Relaxed crystal structures

ThTe5 (Cmcm), relaxed in r2SCAN+D4:
{"group": "Cmcm", "cell": {"a": 4.311, "b": 15.668, "c": 13.895}, "sites": [["Th", "4c", 0, 0.1675, 0.25], ["Te", "4c", 0, 0.8174, 0.25], ["Te", "8f", 0, 0.2847, 0.0607], ["Te", "8f", 0, 0.4528, 0.6499]]}

ThPo5 (Cmcm), relaxed in r2SCAN+D4:
{"group": "Cmcm", "cell": {"a": 4.43, "b": 15.936, "c": 14.307}, "sites": [["Th", "4c", 0, 0.1709, 0.25], ["Po", "4c", 0, 0.8249, 0.25], ["Po", "8f", 0, 0.2899, 0.063], ["Po", "8f", 0, 0.4475, 0.646]]}

ThPo4Te (Cmcm), relaxed in r2SCAN+D4:
{"group": "Cmcm", "cell": {"a": 4.39, "b": 15.74, "c": 14.447}, "sites": [["Th", "4c", 0, 0.1715, 0.25], ["Te", "4c", 0, 0.8183, 0.25], ["Po", "8f", 0, 0.2896, 0.0607], ["Po", "8f", 0, 0.4508, 0.6474]]}

RaHg2Po3 (Cmcm), relaxed in r2SCAN+D4:
{"group": "Cmcm", "cell": {"a": 4.877, "b": 13.833, "c": 12.879}, "sites": [["Ra", "4c", 0, 0.7461, 0.25], ["Po", "4c", 0, 0.4527, 0.25], ["Hg", "8f", 0, 0.3422, 0.0566], ["Po", "8f", 0, 0.1197, 0.0728]]}

RaHg2Te3 (Cmcm), relaxed in r2SCAN+D4:
{"group": "Cmcm", "cell": {"a": 4.741, "b": 13.508, "c": 13}, "sites": [["Ra", "4c", 0, 0.7266, 0.25], ["Te", "4c", 0, 0.4423, 0.25], ["Hg", "8f", 0, 0.3436, 0.0608], ["Te", "8f", 0, 0.1239, 0.0643]]}

ThPo2Te3 (Cmcm), relaxed in r2SCAN+D4:
{"group": "Cmcm", "cell": {"a": 4.339, "b": 15.886, "c": 13.848}, "sites": [["Th", "4c", 0, 0.1669, 0.25], ["Te", "4c", 0, 0.8145, 0.25], ["Te", "8f", 0, 0.2835, 0.0612], ["Po", "8f", 0, 0.4553, 0.6429]]}

ZrPo2Te3 (Cmcm), relaxed in r2SCAN+D4:
{"group": "Cmcm", "cell": {"a": 4.069, "b": 14.864, "c": 14.36}, "sites": [["Zr", "4c", 0, 0.1864, 0.25], ["Te", "4c", 0, 0.8343, 0.25], ["Po", "8f", 0, 0.2942, 0.0653], ["Te", "8f", 0, 0.4262, 0.6542]]}
